Relaxed point defects in BiVO4 (I41/amd)

Each is one defect in a periodic cell, named by the atoms that it adds and removes. Nearby atoms may have rearranged, and its site needn't be the most stable one. Unless it was free, the lattice is the bulk crystal's, which may come from another functional.

Si in place of one V atom (Bi8O32SiV7, charge -1), loosely relaxed in r2SCAN:
48
Lattice="0 7.3033 -6.4413 7.3033 0 -6.4413 -7.3033 0 -6.4413" pbc="T T T"
O -1.336 5.482 -16.371
O 1.333 5.475 -16.372
V -0.001 5.468 -15.27
O -3.638 6.801 -14.786
O 3.627 6.802 -14.786
O 0.002 4.16 -14.158
O 0 6.798 -14.197
V -3.654 5.477 -13.684
V 3.65 5.477 -13.685
Bi 0.001 1.826 -13.562
O -4.98 5.496 -12.585
O -2.326 5.453 -12.588
O 2.323 5.459 -12.586
O 4.978 5.491 -12.588
Bi 0.001 5.407 -12.01
O 0 0.564 -11.532
O -0.001 3.086 -11.532
O -3.652 3.157 -11.008
O 3.646 3.157 -11.009
Si 0 1.826 -10.469
Bi -3.654 5.476 -10.468
Bi 3.649 5.475 -10.469
O -1.336 5.478 -9.928
O 1.333 5.473 -9.931
O -1.262 1.826 -9.406
O 1.261 1.824 -9.406
Bi -3.584 1.826 -8.925
Bi 3.579 1.827 -8.927
V -0.001 5.485 -8.827
O -3.633 4.153 -8.347
O 3.632 4.153 -8.345
O 0.002 4.157 -7.753
O -0.001 6.795 -7.718
Bi -0.001 1.827 -7.378
O -2.333 1.825 -6.779
O 2.334 1.828 -6.781
O -4.974 1.828 -6.746
O 4.974 1.826 -6.742
V -3.646 1.825 -5.673
V 3.645 1.825 -5.672
Bi 0 5.543 -5.57
O -0.001 0.476 -5.098
O -0.003 3.174 -5.096
O -3.652 0.491 -4.569
O 3.658 0.491 -4.568
V 0 1.825 -4.022
O -1.352 1.825 -2.95
O 1.354 1.824 -2.954

Si in place of one V atom (Bi8O32SiV7, charge +1), loosely relaxed in r2SCAN:
48
Lattice="0 7.3033 -6.4413 7.3033 0 -6.4413 -7.3033 0 -6.4413" pbc="T T T"
O -1.36 5.426 -16.386
O 1.296 5.505 -16.398
V -0.024 5.519 -15.314
O -3.706 6.774 -14.788
O 3.627 6.768 -14.788
O -0.003 4.188 -14.191
O -0.008 6.844 -14.199
Bi -0.026 1.97 -13.755
V -3.684 5.439 -13.685
V 3.618 5.441 -13.695
O -5.02 5.415 -12.601
O -2.354 5.449 -12.594
O 4.955 5.419 -12.593
O 2.292 5.47 -12.588
Bi 0.02 5.486 -12.075
O 0.25 3.158 -11.646
O -3.623 3.117 -10.991
O 3.692 3.109 -11.017
O -0.357 0.628 -10.942
Si 0.276 2.111 -10.461
Bi 3.63 5.448 -10.473
Bi -3.663 5.459 -10.472
O -1.197 1.509 -9.913
O -1.35 5.497 -9.933
O 1.293 5.51 -9.931
O 1.347 2.099 -9.299
Bi 3.662 1.844 -8.866
Bi -3.733 1.759 -8.826
V -0.03 5.545 -8.828
O 3.652 4.114 -8.353
O -3.707 4.106 -8.34
O -0.056 4.208 -7.713
O -0.031 6.872 -7.73
Bi 0.139 1.795 -7.196
O -4.925 1.764 -6.785
O -2.258 1.786 -6.777
O 2.362 1.809 -6.75
O 5.024 1.816 -6.746
V -3.584 1.784 -5.677
Bi -0.062 5.39 -5.677
V 3.697 1.797 -5.634
O 0.068 0.558 -5.116
O 0.067 3.201 -5.149
O -3.632 0.468 -4.567
O 3.62 0.465 -4.553
V 0.056 1.883 -4.028
O -1.27 1.9 -2.942
O 1.376 1.892 -2.914
